Relaxed structures from a DFT study of an N vacancy near the interface of Al2O3 on Al0.25Ga0.75N(0001)

They can include metastable forms and reference structures, such as a clean host or a free molecule. Learned potentials proposed many of the starting structures, and made any amorphous part.

A reaction's end (Al71Ga56H6N74O79, charge +1), relaxed in r2SCAN:
286
Lattice="11.4785 0 0 -0.4415 11.47 0 -0.3357 -0.4538 23.5157" pbc="T T T"
N 3.49 0.887 0.02
N 5.574 3.179 0.042
N 2.526 4.001 0.127
N 10.945 4.796 0.122
N 7.839 5.497 0.069
N 0.799 10.091 0.068
N 0.355 1.683 0.201
N 8.722 2.401 0.153
N 4.707 6.292 0.211
N 6.917 8.594 0.187
N 6.536 0.165 0.318
N 1.732 7.082 0.287
N 10.037 7.846 0.336
N 3.945 9.329 0.259
N 9.114 10.922 0.336
Al 5.174 1.459 0.727
Ga 2.18 2.18 0.725
Ga 7.347 3.721 0.685
Ga 10.475 3.006 0.751
Ga 4.319 4.465 0.77
Ga 1.218 5.255 0.809
Ga 9.567 6.001 0.813
Ga 6.536 6.765 0.781
Ga 2.563 10.624 0.763
Ga 10.956 11.34 0.811
Al 8.283 0.722 0.881
Al 3.483 7.575 0.852
Ga 0.352 8.354 0.858
Ga 8.663 9.094 0.904
Al 5.663 9.837 0.86
N 5.175 1.394 2.674
N 2.157 2.169 2.704
N 10.522 2.969 2.709
N 7.403 3.728 2.686
N 4.314 4.492 2.731
N 6.524 6.8 2.738
N 3.399 7.563 2.742
N 5.661 9.892 2.749
N 2.555 10.671 2.726
N 8.246 0.684 2.76
N 1.242 5.305 2.766
N 9.615 6.015 2.768
N 0.397 8.31 2.803
N 8.726 9.093 2.821
N 10.955 11.373 2.758
Al 6.509 0.183 3.332
Al 3.448 0.934 3.334
Ga 8.74 2.476 3.347
Ga 5.643 3.197 3.309
Ga 2.549 3.973 3.345
Ga 4.754 6.285 3.349
Ga 3.871 9.368 3.35
Ga 0.373 1.699 3.358
Ga 10.953 4.747 3.377
Ga 7.835 5.504 3.351
Al 1.684 7.046 3.377
Ga 10.072 7.809 3.38
Ga 6.954 8.58 3.402
Ga 0.816 10.119 3.403
Ga 9.17 10.893 3.389
N 6.54 0.173 5.232
N 3.421 0.899 5.255
N 0.333 1.723 5.328
N 8.799 2.476 5.31
N 5.658 3.223 5.269
N 2.55 3.97 5.308
N 10.937 4.706 5.343
N 7.822 5.548 5.307
N 4.804 6.317 5.312
N 1.673 7.036 5.281
N 10.047 7.841 5.336
N 3.847 9.393 5.31
N 9.19 10.839 5.346
N 7.001 8.562 5.357
N 0.846 10.133 5.36
Ga 8.302 0.679 5.91
Ga 5.199 1.432 5.871
Al 10.518 2.958 5.941
Ga 7.431 3.736 5.898
Ga 4.328 4.507 5.876
Ga 1.231 5.253 5.944
Ga 9.615 6.028 5.909
Al 6.542 6.806 5.9
Ga 3.44 7.583 5.907
Ga 0.357 8.332 5.931
Al 8.746 9.088 5.924
Ga 5.646 9.866 5.904
Al 2.571 10.647 5.94
Ga -0.076 -0.08 5.962
Ga 2.123 2.181 5.96
N 5.226 1.455 7.808
N 4.277 4.495 7.826
N 6.549 6.805 7.793
N 8.769 9.101 7.826
N -0.035 -0.047 7.936
N 8.317 0.701 7.873
N 10.519 2.903 7.858
N 7.465 3.707 7.854
N 1.263 5.225 7.935
N 9.632 6.018 7.857
N 3.448 7.622 7.869
N 0.363 8.328 7.889
N 5.603 9.868 7.86
N 2.603 10.633 7.864
N 2.101 2.209 7.97
Al 8.761 2.446 8.443
Ga 5.656 3.248 8.397
Ga 4.776 6.292 8.393
Ga 6.98 8.613 8.429
Ga 6.54 0.183 8.471
Al 0.352 1.694 8.537
Al 2.585 3.967 8.468
Ga 10.912 4.72 8.488
Ga 7.857 5.523 8.456
Ga 1.692 7.061 8.481
Ga 10.068 7.796 8.493
Al 3.88 9.373 8.458
Ga 0.836 10.108 8.524
Ga 9.215 10.884 8.497
Ga 3.511 0.944 8.593
N 8.753 2.459 10.329
N 5.598 3.266 10.336
N 4.793 6.245 10.319
N 6.476 0.186 10.436
N 2.641 4.016 10.405
N 7.814 5.52 10.411
N 10.052 7.75 10.448
N 6.952 8.685 10.369
N 3.888 9.357 10.37
N 0.258 1.708 10.506
N 10.865 4.7 10.468
N 1.7 7.063 10.469
N 0.85 10.041 10.512
N 9.228 10.883 10.451
Ga 5.037 1.477 10.831
Ga 7.384 3.698 10.899
Ga 1.192 5.277 10.879
Al 4.404 4.541 10.986
Ga 6.523 6.854 10.953
Ga 3.531 7.518 10.963
Ga 8.749 9.108 11.002
Al 5.629 9.9 10.987
Ga 8.272 0.683 11.062
H 2.813 0.886 11.141
Al 10.387 2.955 11.051
Ga 0.298 8.232 11.147
Ga -0.071 -0.184 11.215
Ga 1.799 2.543 11.213
Ga 9.524 6.002 11.178
Al 2.524 10.221 11.244
H 2.296 0.767 11.745
H 8.323 0.68 12.594
O 4.593 2.013 12.739
O 7.291 3.326 12.724
O 4.729 4.749 12.743
O 1.115 5.039 12.701
O 6.61 7.328 12.72
O 5.369 9.89 12.725
O 3.879 7.472 12.773
O 9.08 8.957 12.824
O 10.347 3.014 12.871
O 2.631 10.652 12.937
O 9.009 6.102 13.012
O 0.239 7.893 13.05
O -0.219 10.735 13.007
O 1.765 2.54 13.076
Al 5.646 3.329 13.587
Al 8.166 7.641 13.558
Al 0.39 3.682 13.746
Al 5.345 8.272 13.701
Al 8.7 2.846 13.759
Al 3.996 6.024 13.801
Al 0.835 6.401 13.803
Al 4.216 10.714 13.833
Al 3.259 2.184 13.984
Al 10.565 9.183 13.979
Al 1.114 11.147 14.263
O 8.67 1.27 14.623
O -0.367 5.326 14.588
O 2.41 6.161 14.645
O 5.516 0.443 14.794
O 4.139 3.508 14.83
Al 9.322 5.696 14.814
O 6.977 8.549 14.751
O 5.11 6.763 14.913
O 4.289 9.3 14.876
O 3.051 0.685 14.957
O 9.622 7.596 14.987
O 0.414 0.795 15.103
O 6.682 2.905 15.053
O 9.01 3.946 15.054
O 0.73 9.625 15.141
O 9.462 10.196 15.126
Al 10.139 0.451 15.288
Al 7.032 1.086 15.44
O 0.82 3.367 15.445
O 7.525 5.85 15.529
Al 7.991 9.544 15.856
Al 6.513 7.229 16.02
Al 7.477 4.133 16.178
Al 4.494 0.764 16.357
Al -0.123 4.754 16.374
Al 2.361 6.361 16.418
O 7.239 11.01 16.41
Al 0.522 1.938 16.588
Al 4.329 3.858 16.58
Al 4.038 9.034 16.566
O 2.524 8.108 16.723
O 10.274 1.301 16.8
O 9.747 5.689 16.815
O 0.724 6.197 16.826
Al 0.982 9.092 16.797
Al 9.651 7.474 16.922
O 6.134 1.348 17.032
O 7.985 8.162 16.978
O 3.784 2.263 17.122
O 5.911 4.413 17.214
O 5.312 7.942 17.224
O 3.244 5.106 17.278
O 10.792 8.789 17.313
O 3.938 10.671 17.287
O -0.225 3.423 17.585
O 8.466 3.714 17.668
Al 7.139 0.298 17.941
O 1.49 1.325 18.009
Al 9.579 2.397 17.98
O 1.56 9.803 18.371
Al 9.06 5.254 18.571
O 8.459 1.114 18.666
Al 3.251 2.235 18.817
O 9.713 7.113 18.864
Al 5.06 7.579 18.95
Al 5.874 4.543 19.046
Al 10.262 9.216 18.991
Al 1.508 -0.086 19.113
O 5.88 10.707 19.089
O 2.089 3.594 19.215
O 8.662 10.025 19.201
Al 4.066 10.57 19.223
O -0.647 10.927 19.193
Al 2.911 5.22 19.253
O 4.633 5.915 19.29
O 1.667 6.559 19.345
O 3.732 8.729 19.254
Al 0.26 3.363 19.362
O 3.386 0.526 19.469
O 10.531 2.066 19.501
O 4.774 3.187 19.519
O 10.624 4.848 19.512
Al 1.935 8.362 19.535
Al 9.826 0.392 19.572
O 7.507 5.128 19.573
Al -0.198 6.577 19.711
Al 7.091 9.609 19.73
O 6.488 8.012 19.807
O 0.107 8.428 19.959
O 1.574 -0.348 21.026
O 6.701 1.992 21.218
O 0.533 3.527 21.231
O 3.027 5.043 21.177
O 3.969 10.526 21.191
O 9.275 0.522 21.297
O 3.392 2.204 21.428
Al 5.214 2.85 21.419
O 5.775 4.675 21.422
O 2.039 8.58 21.351
O 8.918 3.769 21.475
Al 7.573 5.046 21.516
O 10.81 6.291 21.472
O 7.219 9.677 21.5
Al 3.172 0.376 21.557
O 8.009 6.841 21.606
O 4.811 7.554 21.595
O 10.006 9.195 21.62
Al 0.463 9.515 21.636
Al 10.576 4.467 21.723
Al 8.32 2.037 21.771
Al 2.227 3.556 21.761
Al 6.614 7.99 21.756
Al 4.454 5.81 21.861
Al 3.66 8.918 21.911
Al 9.616 7.459 22.026
Al 8.733 10.393 22.034
H 0.014 1.205 22.695
H 6.23 -0.308 22.808
H 1.361 6.651 22.781

A reaction's end (Al71Ga56H6N74O79, charge +1), relaxed in r2SCAN:
286
Lattice="11.4785 0 0 -0.4415 11.47 0 -0.3357 -0.4538 23.5157" pbc="T T T"
N 3.49 0.887 0.02
N 5.575 3.18 0.043
N 2.526 4.002 0.126
N 10.945 4.798 0.117
N 7.839 5.499 0.069
N 0.799 10.09 0.066
N 0.355 1.684 0.199
N 8.722 2.401 0.15
N 4.707 6.294 0.209
N 6.918 8.594 0.187
N 6.535 0.165 0.318
N 1.732 7.083 0.283
N 10.037 7.846 0.334
N 3.944 9.329 0.259
N 9.113 10.921 0.334
Al 5.174 1.46 0.724
Ga 2.18 2.181 0.722
Ga 10.474 3.009 0.746
Ga 7.349 3.723 0.681
Ga 4.319 4.468 0.765
Ga 1.216 5.257 0.805
Ga 9.567 6.002 0.81
Ga 6.536 6.765 0.781
Al 3.482 7.575 0.849
Ga 2.563 10.625 0.76
Ga 10.955 11.34 0.804
Al 8.284 0.723 0.876
Ga 0.352 8.353 0.855
Ga 8.663 9.094 0.902
Al 5.663 9.837 0.856
N 5.175 1.396 2.675
N 2.154 2.171 2.703
N 10.519 2.972 2.704
N 7.404 3.732 2.682
N 4.312 4.497 2.726
N 6.52 6.801 2.74
N 3.396 7.562 2.739
N 5.66 9.891 2.744
N 2.553 10.671 2.727
N 8.247 0.686 2.755
N 1.239 5.307 2.762
N 9.614 6.016 2.767
N 0.395 8.308 2.8
N 8.723 9.093 2.821
N 10.951 11.373 2.752
Al 6.512 0.181 3.321
Al 3.446 0.935 3.327
Ga 0.366 1.7 3.346
Ga 8.738 2.479 3.343
Ga 5.643 3.207 3.298
Ga 2.547 3.979 3.336
Ga 3.871 9.365 3.342
Ga 10.951 4.749 3.376
Ga 7.833 5.508 3.351
Ga 4.751 6.288 3.351
Al 1.683 7.046 3.378
Ga 10.069 7.809 3.379
Ga 6.951 8.581 3.404
Ga 0.809 10.116 3.393
Ga 9.166 10.893 3.386
N 6.546 0.168 5.221
N 3.421 0.901 5.258
N 0.321 1.722 5.315
N 8.794 2.479 5.308
N 5.659 3.24 5.257
N 2.548 3.978 5.3
N 10.936 4.708 5.343
N 7.819 5.555 5.309
N 4.797 6.32 5.317
N 1.671 7.036 5.284
N 10.041 7.843 5.335
N 3.846 9.389 5.303
N 0.835 10.128 5.349
N 9.184 10.839 5.345
N 6.992 8.566 5.361
Ga 5.223 1.446 5.825
Ga 8.302 0.682 5.91
Ga 2.102 2.196 5.921
Al 10.513 2.961 5.941
Ga 7.432 3.745 5.898
Ga 4.323 4.512 5.882
Ga 9.614 6.03 5.912
Al 6.535 6.81 5.905
Ga 3.434 7.586 5.918
Ga 0.351 8.327 5.933
Al 8.739 9.088 5.925
Ga 5.639 9.87 5.909
Al 2.56 10.631 5.907
Ga -0.082 -0.082 5.957
Ga 1.228 5.254 5.952
N 5.255 1.476 7.76
N 4.27 4.495 7.835
N 6.535 6.811 7.799
N 8.755 9.098 7.827
N 2.582 10.627 7.836
N -0.046 -0.052 7.925
N 8.311 0.708 7.877
N 2.084 2.208 7.941
N 10.517 2.904 7.856
N 7.466 3.716 7.855
N 1.266 5.214 7.942
N 9.631 6.017 7.858
N 3.438 7.638 7.884
N 0.358 8.32 7.89
N 5.584 9.883 7.871
Ga 3.503 0.956 8.314
Al 8.763 2.454 8.45
Ga 5.661 3.262 8.398
Ga 4.761 6.302 8.41
Ga 6.964 8.62 8.438
Ga 6.537 0.195 8.472
Al 0.333 1.684 8.549
Al 2.582 3.953 8.495
Ga 10.912 4.72 8.502
Ga 7.854 5.536 8.458
Ga 1.684 7.05 8.503
Ga 10.06 7.795 8.499
Al 3.859 9.392 8.484
Ga 0.81 10.099 8.533
Ga 9.205 10.88 8.495
H 4.003 1.046 9.957
N 8.759 2.473 10.337
N 5.629 3.314 10.342
N 4.754 6.273 10.336
N 2.645 3.906 10.423
N 7.814 5.552 10.411
N 10.039 7.751 10.448
N 6.918 8.7 10.375
N 3.819 9.458 10.4
N 9.209 10.871 10.445
N 6.492 0.199 10.454
N 0.231 1.683 10.497
N 10.869 4.698 10.476
N 1.692 7.018 10.483
N 0.805 10.014 10.506
Ga 7.422 3.744 10.912
Ga 1.226 5.19 10.895
Ga 5.276 1.573 10.992
Al 4.374 4.551 10.994
Ga 6.498 6.864 10.96
Ga 3.491 7.582 10.98
Ga 8.731 9.1 11.007
Al 5.593 9.915 11.005
Ga 8.311 0.687 11.066
Al 10.417 2.949 11.056
Ga 0.299 8.211 11.146
Ga -0.087 -0.189 11.206
H 2.613 0.776 11.245
Ga 1.918 2.261 11.21
Ga 9.535 6.008 11.182
Al 2.434 10.406 11.271
H 8.322 0.69 12.599
O 7.298 3.333 12.731
O 1.142 5.016 12.719
O 6.609 7.332 12.725
O 5.356 9.903 12.743
O 4.65 2.014 12.754
O 4.725 4.755 12.751
O 3.882 7.49 12.78
O 9.072 8.953 12.825
O 10.363 3.001 12.877
O 9.007 6.094 13.013
O 0.231 7.879 13.049
O -0.23 10.731 13.002
O 2.597 10.659 13.001
O 1.787 2.488 13.082
Al 5.661 3.367 13.621
Al 8.167 7.635 13.565
Al 0.434 3.641 13.731
Al 5.348 8.277 13.712
Al 8.72 2.843 13.763
Al 3.988 6.04 13.8
Al 0.834 6.387 13.799
Al 4.195 10.702 13.865
Al 3.271 2.165 13.993
Al 10.568 9.184 13.972
Al 1.122 11.144 14.249
O 8.674 1.267 14.625
O -0.363 5.321 14.591
O 2.409 6.17 14.651
O 5.521 0.437 14.8
O 4.152 3.495 14.834
Al 9.33 5.691 14.812
O 6.977 8.546 14.757
O 5.112 6.757 14.915
O 4.295 9.289 14.899
O 3.068 0.69 14.994
O 9.617 7.59 14.988
O 0.422 0.788 15.103
O 6.69 2.908 15.065
O 9.017 3.942 15.061
O 0.725 9.624 15.138
O 9.462 10.191 15.126
Al 10.148 0.445 15.286
Al 7.035 1.082 15.444
O 0.834 3.36 15.445
O 7.526 5.845 15.527
Al 7.993 9.541 15.859
Al 6.513 7.224 16.024
Al 7.487 4.133 16.187
Al 4.495 0.765 16.365
Al -0.119 4.745 16.365
Al 2.357 6.36 16.423
O 7.242 11.007 16.415
Al 0.531 1.932 16.585
Al 4.334 3.859 16.586
Al 4.037 9.029 16.587
O 2.519 8.107 16.733
O 10.281 1.296 16.799
O 9.748 5.686 16.819
O 0.726 6.182 16.841
Al 0.981 9.097 16.793
Al 9.651 7.47 16.921
O 6.138 1.348 17.035
O 7.986 8.158 16.982
O 3.793 2.269 17.135
O 5.916 4.416 17.22
O 5.313 7.933 17.232
O 3.251 5.11 17.282
O 10.793 8.785 17.313
O 3.944 10.671 17.299
O -0.224 3.418 17.583
O 8.471 3.711 17.676
Al 7.143 0.297 17.944
O 1.494 1.327 18.013
Al 9.587 2.394 17.978
O 1.561 9.806 18.37
Al 9.066 5.252 18.572
O 8.465 1.112 18.666
Al 3.255 2.237 18.824
O 9.716 7.11 18.867
Al 5.878 4.542 19.049
Al 5.063 7.577 18.956
Al 10.264 9.213 18.989
Al 1.509 -0.085 19.113
O 5.885 10.708 19.095
O 2.093 3.595 19.218
O 8.665 10.023 19.204
Al 4.072 10.572 19.227
O -0.645 10.925 19.193
Al 2.912 5.221 19.253
O 4.635 5.913 19.299
O 1.672 6.561 19.349
O 3.735 8.73 19.254
Al 0.264 3.359 19.358
O 3.389 0.527 19.476
O 10.536 2.063 19.501
O 4.779 3.187 19.526
O 10.628 4.844 19.517
Al 1.938 8.364 19.531
Al 9.83 0.39 19.572
O 7.51 5.129 19.576
Al -0.193 6.576 19.708
Al 7.094 9.608 19.73
O 6.492 8.01 19.81
O 0.11 8.429 19.958
O 1.574 -0.347 21.027
O 6.701 1.989 21.22
O 0.534 3.522 21.231
O 3.028 5.044 21.179
O 3.973 10.526 21.195
O 9.278 0.522 21.297
O 2.041 8.581 21.349
O 3.393 2.205 21.43
Al 5.215 2.85 21.418
O 5.778 4.675 21.425
O 8.918 3.768 21.474
Al 7.575 5.047 21.515
O 10.814 6.293 21.471
O 7.221 9.677 21.501
Al 3.173 0.377 21.554
O 8.011 6.841 21.607
O 4.812 7.556 21.594
O 10.009 9.195 21.621
Al 0.464 9.514 21.633
Al 10.578 4.467 21.714
Al 8.322 2.036 21.767
Al 2.228 3.556 21.759
Al 6.616 7.99 21.756
Al 4.456 5.811 21.857
Al 3.661 8.919 21.91
Al 9.619 7.459 22.023
Al 8.735 10.392 22.032
H 0.015 1.207 22.693
H 6.228 -0.306 22.807
H 1.361 6.652 22.778

A reaction's end (Al71Ga56H6N74O79, charge +1), relaxed in r2SCAN:
286
Lattice="11.4785 0 0 -0.4415 11.47 0 -0.3357 -0.4538 23.5157" pbc="T T T"
N 3.484 0.886 0.021
N 5.573 3.176 0.042
N 8.715 2.398 0.145
N 2.522 3.998 0.125
N 10.938 4.796 0.11
N 7.835 5.495 0.063
N 0.795 10.091 0.063
N 0.349 1.683 0.197
N 4.707 6.289 0.194
N 6.915 8.593 0.184
N 6.529 0.164 0.317
N 1.727 7.079 0.269
N 10.031 7.844 0.327
N 3.94 9.328 0.255
N 9.106 10.921 0.329
Al 5.168 1.458 0.723
Ga 2.174 2.177 0.719
Ga 10.464 3.008 0.738
Ga 7.344 3.719 0.677
Ga 4.318 4.465 0.754
Ga 1.208 5.253 0.794
Ga 9.561 6 0.803
Ga 6.532 6.763 0.772
Al 3.478 7.568 0.831
Ga 0.346 8.348 0.84
Ga 2.557 10.622 0.755
Ga 10.946 11.338 0.796
Al 8.277 0.721 0.873
Ga 8.658 9.093 0.896
Al 5.66 9.834 0.85
N 5.161 1.387 2.679
N 2.142 2.163 2.707
N 10.502 2.966 2.698
N 7.393 3.723 2.681
N 4.306 4.489 2.717
N 6.514 6.795 2.732
N 3.385 7.549 2.721
N 5.653 9.886 2.738
N 2.54 10.662 2.728
N 10.934 11.368 2.743
N 8.233 0.681 2.755
N 1.224 5.3 2.75
N 9.6 6.008 2.761
N 0.38 8.298 2.785
N 8.714 9.088 2.816
Al 6.5 0.173 3.321
Al 3.432 0.925 3.326
Ga 0.344 1.693 3.334
Ga 8.725 2.471 3.349
Ga 5.634 3.198 3.295
Ga 2.538 3.98 3.317
Ga 7.822 5.497 3.349
Ga 4.744 6.28 3.338
Ga 3.865 9.349 3.318
Ga 10.936 4.74 3.371
Al 1.669 7.038 3.36
Ga 10.054 7.799 3.371
Ga 6.943 8.573 3.397
Ga 0.785 10.105 3.372
Ga 9.151 10.888 3.386
N 6.524 0.16 5.226
N 3.396 0.884 5.283
N 0.29 1.711 5.304
N 8.774 2.466 5.317
N 5.646 3.221 5.259
N 2.537 3.984 5.278
N 10.915 4.691 5.338
N 7.801 5.536 5.308
N 4.789 6.306 5.301
N 1.651 7.027 5.262
N 10.016 7.826 5.328
N 3.838 9.361 5.274
N 0.795 10.108 5.323
N 9.163 10.833 5.348
N 6.979 8.557 5.354
Ga 5.216 1.438 5.828
Al 2.527 10.57 5.845
Ga 8.28 0.671 5.929
Ga 2.057 2.219 5.871
Ga 7.415 3.73 5.915
Ga 4.316 4.502 5.873
Ga 1.205 5.251 5.937
Ga 9.594 6.013 5.911
Al 6.525 6.8 5.9
Ga 3.418 7.559 5.896
Ga 0.324 8.306 5.918
Al 8.722 9.079 5.926
Ga 5.622 9.855 5.903
Ga 11.375 -0.093 5.957
Al 10.49 2.948 5.953
N 5.181 1.457 7.808
N 4.271 4.488 7.816
N 6.531 6.807 7.791
N 8.741 9.097 7.828
N 2.542 10.553 7.765
N -0.061 -0.06 7.93
N 8.264 0.696 7.896
N 2.058 2.231 7.906
N 10.505 2.879 7.874
N 7.439 3.686 7.874
N 1.24 5.208 7.914
N 9.607 5.992 7.856
N 3.416 7.603 7.854
N 0.324 8.288 7.872
N 5.559 9.872 7.859
Ga 3.4 0.915 8.022
Ga 5.63 3.249 8.448
Ga 4.759 6.293 8.393
Ga 6.949 8.62 8.44
Ga 6.478 0.184 8.517
Al 8.748 2.434 8.48
Al 2.58 3.986 8.48
Ga 10.897 4.705 8.506
Ga 7.831 5.515 8.469
Ga 1.661 7.033 8.494
Ga 10.027 7.772 8.496
Al 3.845 9.343 8.451
Ga 0.762 10.053 8.522
Ga 9.177 10.882 8.513
Al 0.345 1.672 8.569
H 2.772 -0.123 9.833
H 3.095 0.472 10.285
N 4.787 6.286 10.312
N 8.793 2.446 10.371
N 5.612 3.302 10.377
N 2.665 4.056 10.379
N 7.792 5.531 10.417
N 9.992 7.727 10.443
N 6.908 8.731 10.375
N 3.821 9.355 10.361
N 6.326 0.246 10.463
N 0.417 1.67 10.522
N 10.865 4.68 10.48
N 1.664 7.025 10.47
N 0.748 9.946 10.509
N 9.186 10.905 10.463
Ga 7.413 3.707 10.932
Ga 1.212 5.201 10.894
Al 4.404 4.594 10.985
Ga 6.507 6.884 10.961
Ga 3.487 7.515 10.969
Ga 8.72 9.12 11.008
Al 5.549 9.931 11.001
Ga 8.202 0.689 11.082
Ga 4.938 1.618 11.066
Ga 2.249 2.302 11.143
Al 10.498 2.905 11.063
Ga 0.242 8.167 11.145
Ga -0.076 -0.178 11.21
Ga 9.508 5.98 11.183
Al 2.423 10.189 11.233
H 8.18 0.629 12.614
O 4.761 4.782 12.744
O 1.165 5.02 12.722
O 6.587 7.369 12.723
O 5.285 9.923 12.734
O 7.363 3.391 12.768
O 3.846 7.468 12.777
O 9.07 8.963 12.822
O 4.779 2.043 12.943
O 10.429 2.977 12.883
O 2.571 10.778 12.868
O 1.9 2.493 13.044
O 8.993 6.113 13.014
O -0.241 10.741 13.003
O 0.228 7.879 13.051
Al 8.147 7.657 13.563
Al 5.726 3.427 13.654
Al 0.517 3.605 13.699
Al 5.298 8.311 13.704
Al 8.784 2.87 13.765
Al 3.988 6.023 13.822
Al 0.843 6.388 13.803
Al 4.15 10.789 13.863
Al 3.341 2.221 14.041
Al 10.566 9.193 13.965
Al 1.126 11.176 14.21
O 8.707 1.293 14.615
O -0.359 5.351 14.598
O 2.405 6.177 14.672
Al 9.335 5.716 14.804
O 6.96 8.584 14.758
O 5.585 0.394 14.856
O 3.145 0.659 14.943
O 4.155 3.623 14.862
O 5.101 6.799 14.914
O 4.21 9.327 14.865
O 9.609 7.613 14.986
O 0.45 0.819 15.085
O 6.701 2.93 15.112
O 9.043 3.964 15.073
O 0.754 9.656 15.122
O 9.479 10.206 15.121
Al 10.171 0.459 15.278
O 0.868 3.373 15.429
Al 7.073 1.107 15.459
O 7.522 5.864 15.515
Al 8.003 9.562 15.853
Al 6.511 7.249 16.014
Al 7.508 4.158 16.203
Al -0.122 4.756 16.348
Al 4.558 0.758 16.382
Al 2.35 6.363 16.443
O 7.3 11.04 16.435
Al 0.55 1.951 16.577
Al 4.361 3.894 16.611
Al 4.026 9.042 16.561
O 2.514 8.112 16.744
O 10.308 1.3 16.796
O 9.741 5.706 16.82
Al 0.99 9.124 16.781
O 0.727 6.168 16.879
Al 9.65 7.488 16.917
O 7.987 8.18 16.98
O 6.172 1.363 17.067
O 3.819 2.276 17.106
O 5.938 4.453 17.246
O 5.308 7.958 17.223
O 3.264 5.131 17.311
O 10.804 8.798 17.3
O 3.962 10.671 17.308
O -0.21 3.427 17.568
O 8.492 3.719 17.683
Al 7.177 0.308 17.961
O 1.526 1.336 17.996
Al 9.612 2.402 17.975
O 1.571 9.819 18.364
Al 9.075 5.266 18.571
O 8.492 1.132 18.683
Al 3.25 2.236 18.791
O 9.725 7.131 18.867
Al 5.065 7.59 18.946
Al 10.276 9.223 18.979
Al 1.525 -0.075 19.107
Al 5.886 4.558 19.073
O 5.904 10.716 19.1
O 2.1 3.598 19.212
O 8.68 10.033 19.211
Al 4.089 10.58 19.228
O -0.629 10.935 19.181
Al 2.92 5.228 19.255
O 4.642 5.931 19.323
O 3.743 8.741 19.27
Al 0.277 3.38 19.351
O 1.683 6.571 19.361
O 3.4 0.536 19.473
O 10.571 2.07 19.496
O 4.774 3.196 19.516
O 10.636 4.855 19.51
Al 1.946 8.376 19.526
Al 9.854 0.403 19.577
O 7.526 5.139 19.582
Al -0.182 6.588 19.7
Al 7.109 9.605 19.724
O 6.497 8.012 19.804
O 0.119 8.442 19.953
O 1.579 -0.339 21.024
O 6.7 1.986 21.213
O 0.541 3.536 21.227
O 3.031 5.041 21.179
O 3.981 10.538 21.199
O 9.293 0.53 21.3
O 2.044 8.592 21.348
O 3.399 2.207 21.437
Al 5.213 2.846 21.404
O 5.785 4.671 21.41
O 8.922 3.766 21.469
Al 7.582 5.048 21.512
O 10.816 6.299 21.465
O 7.226 9.677 21.497
Al 3.177 0.382 21.552
O 8.011 6.844 21.607
O 4.818 7.563 21.598
O 10.014 9.2 21.62
Al 0.468 9.52 21.625
Al 10.58 4.472 21.706
Al 8.321 2.036 21.762
Al 2.231 3.556 21.757
Al 4.463 5.814 21.838
Al 6.618 7.993 21.752
Al 3.666 8.925 21.902
Al 9.619 7.463 22.015
Al 8.738 10.395 22.025
H 0.01 1.208 22.69
H 6.22 -0.304 22.806
H 1.353 6.645 22.764
